Relaxed surfaces of Pt3GeAlSi (P21/c)

Miller indices refer to the conventional cell with roughly a = 11.0 Å, b = 5.6 Å, c = 7.2 Å, beta = 121.0°. A slab's termination, or an adsorbate's site, needn't be the most stable one. Unless it was free, the lattice is the bulk crystal's, which may come from another functional.

A (100) slab (4 Al, 4 Ge, 12 Pt and 4 Si atoms), relaxed in RPBE:
24
Lattice="5.7163 0 0 0 7.2152 0 0 0 22.6919" pbc="T T F"
Ge 4.697 2.595 7.171
Ge 3.878 6.203 7.171
Pt 0.002 0.472 8.254
Pt 2.856 4.079 8.254
Pt 2.923 1.076 8.384
Pt 5.651 4.684 8.384
Al 1.038 2.569 9.17
Al 1.821 6.177 9.17
Si 4.584 0.844 10.332
Si 3.991 4.452 10.332
Pt 2.851 2.377 11.218
Pt 0.007 5.984 11.218
Pt 5.709 2.898 11.474
Pt 2.865 6.506 11.474
Si 1.132 0.823 12.36
Si 1.726 4.431 12.36
Al 3.896 2.706 13.522
Al 4.679 6.314 13.522
Pt 2.793 0.591 14.308
Pt 0.065 4.199 14.308
Pt 5.714 1.196 14.438
Pt 2.86 4.803 14.438
Ge 1.838 2.68 15.52
Ge 1.02 6.288 15.52

A (100) slab with H added as an adsorbate (8 Al, 8 Ge, 1 H, 24 Pt and 8 Si atoms), relaxed in RPBE with the first 24 atoms held:
49
Lattice="5.7163 7.2152 0 -5.7163 7.2152 0 0 0 22.6919" pbc="T T F"
Ge -1.02 2.595 5.921
Ge -1.838 6.203 5.921
Ge 3.878 6.203 5.921
Ge -1.02 9.81 5.921
Pt 0.002 0.472 7.004
Pt -2.86 4.079 7.004
Pt 2.856 4.079 7.004
Pt 0.002 7.687 7.004
Pt -0.065 4.684 7.134
Pt -2.793 8.291 7.134
Pt 2.923 8.291 7.134
Pt -0.065 11.899 7.134
Al 1.038 2.569 7.92
Al -3.896 6.177 7.92
Al 1.821 6.177 7.92
Al 1.038 9.784 7.92
Si -1.726 4.452 9.082
Si -1.132 8.059 9.082
Si 4.584 8.059 9.082
Si -1.726 11.667 9.082
Pt 0.007 5.984 9.968
Pt -2.865 9.592 9.968
Pt 2.851 9.592 9.968
Pt 0.007 13.2 9.968
Pt -0.009 2.899 10.226
Pt -2.851 6.514 10.225
Pt 2.864 6.514 10.214
Pt -0.006 10.125 10.218
Si 1.743 4.427 11.089
Si -4.603 8.037 11.089
Si 1.133 8.057 11.083
Si 1.734 11.657 11.093
Al -1.843 2.75 12.273
Al -1.04 6.359 12.269
Al 4.669 6.37 12.278
Al -1.837 9.975 12.26
Pt 0.062 4.229 13.021
Pt -2.936 7.839 13.014
Pt 0.053 11.46 13.025
Pt 2.788 7.838 13.102
Pt -0.003 8.485 13.145
Pt -0.011 1.256 13.171
Pt -2.872 4.864 13.176
Pt 2.858 4.858 13.186
Ge 1.844 2.725 14.213
Ge -4.712 6.347 14.243
Ge 0.998 6.326 14.161
Ge 1.833 9.947 14.223
H 0.734 6.362 15.696

A (100) slab with H added as an adsorbate (8 Al, 8 Ge, 1 H, 24 Pt and 8 Si atoms), relaxed in RPBE with the first 24 atoms held:
49
Lattice="5.7163 7.2152 0 -5.7163 7.2152 0 0 0 22.6919" pbc="T T F"
Ge -1.02 2.595 5.921
Ge -1.838 6.203 5.921
Ge 3.878 6.203 5.921
Ge -1.02 9.81 5.921
Pt 0.002 0.472 7.004
Pt -2.86 4.079 7.004
Pt 2.856 4.079 7.004
Pt 0.002 7.687 7.004
Pt -0.065 4.684 7.134
Pt -2.793 8.291 7.134
Pt 2.923 8.291 7.134
Pt -0.065 11.899 7.134
Al 1.038 2.569 7.92
Al -3.896 6.177 7.92
Al 1.821 6.177 7.92
Al 1.038 9.784 7.92
Si -1.726 4.452 9.082
Si -1.132 8.059 9.082
Si 4.584 8.059 9.082
Si -1.726 11.667 9.082
Pt 0.007 5.984 9.968
Pt -2.865 9.592 9.968
Pt 2.851 9.592 9.968
Pt 0.007 13.2 9.968
Pt -0.002 2.905 10.225
Pt -2.858 6.529 10.216
Pt 2.866 6.511 10.237
Pt -0.002 10.141 10.264
Si 1.742 4.441 11.116
Si -4.598 8.045 11.101
Si 1.112 8.038 11.093
Si 1.758 11.655 11.062
Al 4.674 6.331 12.243
Al -1.829 2.76 12.266
Al -1.067 6.335 12.264
Al -1.839 9.956 12.252
Pt 0.076 4.228 13.019
Pt -2.938 7.843 13.042
Pt 2.789 7.84 13.029
Pt -0.029 1.221 13.172
Pt -2.932 4.847 13.168
Pt -0.018 8.446 13.165
Pt 2.853 4.825 13.309
Pt -0.024 11.459 13.256
Ge 0.991 6.335 14.238
Ge 1.836 9.908 14.228
Ge 1.772 2.672 14.277
Ge -4.681 6.384 14.317
H -1.355 11.827 14.314

A (100) slab (8 Al, 8 Ge, 24 Pt and 8 Si atoms), relaxed in RPBE with the first 24 atoms held:
48
Lattice="5.7163 7.2152 0 -5.7163 7.2152 0 0 0 22.6919" pbc="T T F"
Ge -1.02 2.595 5.921
Ge -1.838 6.203 5.921
Ge 3.878 6.203 5.921
Ge -1.02 9.81 5.921
Pt 0.002 0.472 7.004
Pt -2.86 4.079 7.004
Pt 2.856 4.079 7.004
Pt 0.002 7.687 7.004
Pt -0.065 4.684 7.134
Pt -2.793 8.291 7.134
Pt 2.923 8.291 7.134
Pt -0.065 11.899 7.134
Al 1.038 2.569 7.92
Al -3.896 6.177 7.92
Al 1.821 6.177 7.92
Al 1.038 9.784 7.92
Si -1.726 4.452 9.082
Si -1.132 8.059 9.082
Si 4.584 8.059 9.082
Si -1.726 11.667 9.082
Pt 0.007 5.984 9.968
Pt -2.865 9.592 9.968
Pt 2.851 9.592 9.968
Pt 0.007 13.2 9.968
Pt -0.005 2.905 10.221
Pt -2.854 6.512 10.221
Pt 2.863 6.512 10.221
Pt -0.004 10.119 10.22
Si 1.734 4.434 11.101
Si -4.592 8.042 11.102
Si 1.124 8.042 11.102
Si 1.735 11.649 11.101
Al -1.821 2.732 12.263
Al -1.039 6.34 12.264
Al 4.678 6.341 12.264
Al -1.821 9.947 12.265
Pt 0.065 4.22 13.041
Pt -2.924 7.827 13.043
Pt 2.792 7.827 13.044
Pt 0.066 11.435 13.04
Pt -0.004 1.227 13.183
Pt -2.855 4.833 13.183
Pt 2.862 4.833 13.182
Pt -0.004 8.44 13.183
Ge 1.841 2.706 14.242
Ge -4.699 6.313 14.241
Ge 1.017 6.311 14.241
Ge 1.84 9.919 14.241

A (100) slab with CO added as an adsorbate (8 Al, 1 C, 8 Ge, 1 O, 24 Pt and 8 Si atoms), relaxed in RPBE with the first 24 atoms held:
50
Lattice="5.7163 7.2152 0 -5.7163 7.2152 0 0 0 22.6919" pbc="T T F"
Ge -1.02 2.595 5.921
Ge -1.838 6.203 5.921
Ge 3.878 6.203 5.921
Ge -1.02 9.81 5.921
Pt 0.002 0.472 7.004
Pt -2.86 4.079 7.004
Pt 2.856 4.079 7.004
Pt 0.002 7.687 7.004
Pt -0.065 4.684 7.134
Pt -2.793 8.291 7.134
Pt 2.923 8.291 7.134
Pt -0.065 11.899 7.134
Al 1.038 2.569 7.92
Al -3.896 6.177 7.92
Al 1.821 6.177 7.92
Al 1.038 9.784 7.92
Si -1.726 4.452 9.082
Si -1.132 8.059 9.082
Si 4.584 8.059 9.082
Si -1.726 11.667 9.082
Pt 0.007 5.984 9.968
Pt -2.865 9.592 9.968
Pt 2.851 9.592 9.968
Pt 0.007 13.2 9.968
Pt -0.001 2.896 10.217
Pt -2.842 6.502 10.22
Pt 2.843 6.511 10.241
Pt 0.007 10.118 10.221
Si 1.748 4.428 11.075
Si -4.6 8.036 11.093
Si 1.762 11.642 11.084
Si 1.106 8.055 11.21
Al -1.797 2.73 12.229
Al -1.752 9.918 12.239
Al -0.963 6.394 12.291
Al 4.7 6.361 12.261
Pt 0.104 4.228 12.99
Pt -2.925 7.811 12.966
Pt 0.125 11.458 12.995
Pt 2.931 4.804 13.132
Pt -2.805 4.856 13.143
Pt 2.801 7.827 13.079
Pt 0 1.241 13.192
Pt 0.004 8.485 13.478
Ge 1.847 2.7 14.198
Ge -4.671 6.304 14.226
Ge 1.168 6.195 14.297
Ge 2.13 9.963 14.355
C -0.599 8.806 15.289
O -0.956 8.933 16.382
